Relaxed structures: Li2TeF6

The Li and Te atoms of Li2TeF6 were arranged in different patterns on the sites that they share. All patterns used one cell of 18 atoms with 6 of these sites, and the atoms and the lattice relaxed.

Li2TeF6 (P-31m), P-31m order with 67% unlike pairs, relaxed in HSE06 (VASP):
{"group": "P-31m", "cell": {"a": 5.044, "c": 4.719}, "sites": [["F", "6k", 0, 0.333, 0.7598], ["Li", "2c", "1/3", "2/3", 0], ["Te", "1b", 0, 0, 0.5]]}

Li2TeF6 (P-31m), P-31m order with 67% unlike pairs, relaxed in PBEsol (Quantum ESPRESSO):
{"group": "P-31m", "cell": {"a": 5.068, "c": 4.72}, "sites": [["F", "6k", 0, 0.338, 0.2375], ["Li", "2c", "1/3", "2/3", 0], ["Te", "1b", 0, 0, 0.5]]}

Li2TeF6 (P-31m), P-31m order with 67% unlike pairs, relaxed in r2SCAN (VASP):
{"group": "P-31m", "cell": {"a": 5.001, "c": 4.684}, "sites": [["F", "6k", 0, 0.338, 0.2383], ["Li", "2c", "1/3", "2/3", 0], ["Te", "1b", 0, 0, 0.5]]}

Li2TeF6 (P312), relaxed in HSE06 (VASP):
{"group": "P312", "cell": {"a": 5.271, "c": 4.577}, "sites": [["F", "6l", 0.3362, 0.005, 0.2389], ["Li", "1d", "1/3", "2/3", 0.5], ["Li", "1e", "2/3", "1/3", 0], ["Te", "1a", 0, 0, 0]]}

Li2TeF6 (P312), relaxed in PBEsol (Quantum ESPRESSO):
{"group": "P312", "cell": {"a": 5.286, "c": 4.565}, "sites": [["F", "6l", 0.0087, 0.3391, 0.243], ["Li", "1b", 0, 0, 0.5], ["Li", "1c", "1/3", "2/3", 0], ["Te", "1e", "2/3", "1/3", 0]]}

Li2TeF6 (P312), relaxed in r2SCAN (VASP):
{"group": "P312", "cell": {"a": 5.219, "c": 4.485}, "sites": [["F", "6l", 0.3418, 0.0047, 0.2437], ["Li", "1d", "1/3", "2/3", 0.5], ["Li", "1e", "2/3", "1/3", 0], ["Te", "1a", 0, 0, 0]]}

Li2TeF6 (P-31c), unstable to distortion according to a learned potential, relaxed in PBEsol (Quantum ESPRESSO):
{"group": "P-31c", "cell": {"a": 5.29, "c": 9.021}, "sites": [["F", "12i", 0.0109, 0.3404, 0.8717], ["Li", "2b", 0, 0, 0], ["Li", "2d", "1/3", "2/3", 0.75], ["Te", "2c", "1/3", "2/3", 0.25]]}

Li2TeF6 (P-31c), unstable to distortion according to a learned potential, relaxed in r2SCAN (VASP):
{"group": "P-31c", "cell": {"a": 5.224, "c": 8.851}, "sites": [["F", "12i", 0.011, 0.3396, 0.8721], ["Li", "2b", 0, 0, 0], ["Li", "2d", "1/3", "2/3", 0.75], ["Te", "2c", "1/3", "2/3", 0.25]]}

Li2TeF6 (P-31m), P-31m order with 33% unlike pairs, unstable to distortion according to a learned potential, relaxed in HSE06 (VASP) (doubtful: two programs disagree under PBEsol):
{"group": "P-31m", "cell": {"a": 5.931, "c": 6.722}, "sites": [["F", "6k", 0, 0.3239, 0.6004], ["F", "6k", 0, 0.3526, 0.1766], ["Li", "2c", "1/3", "2/3", 0], ["Li", "2e", 0, 0, 0.213], ["Te", "2d", "1/3", "2/3", 0.5]]}

Li2TeF6 (P-31m), P-31m order with 33% unlike pairs, unstable to distortion according to a learned potential, relaxed in PBEsol (Quantum ESPRESSO) (doubtful: two programs disagree under PBEsol):
{"group": "P-31m", "cell": {"a": 5.996, "c": 6.583}, "sites": [["F", "6k", 0, 0.316, 0.6056], ["F", "6k", 0, 0.3584, 0.1771], ["Li", "2c", "1/3", "2/3", 0], ["Li", "2e", 0, 0, 0.2254], ["Te", "2d", "1/3", "2/3", 0.5]]}

Li2TeF6 (P-31m), P-31m order with 33% unlike pairs, unstable to distortion according to a learned potential, relaxed in r2SCAN (VASP) (doubtful: two programs disagree under PBEsol):
{"group": "P-31m", "cell": {"a": 5.934, "c": 6.573}, "sites": [["F", "6k", 0, 0.3193, 0.6034], ["F", "6k", 0, 0.3556, 0.1739], ["Li", "2c", "1/3", "2/3", 0], ["Li", "2e", 0, 0, 0.2179], ["Te", "2d", "1/3", "2/3", 0.5]]}
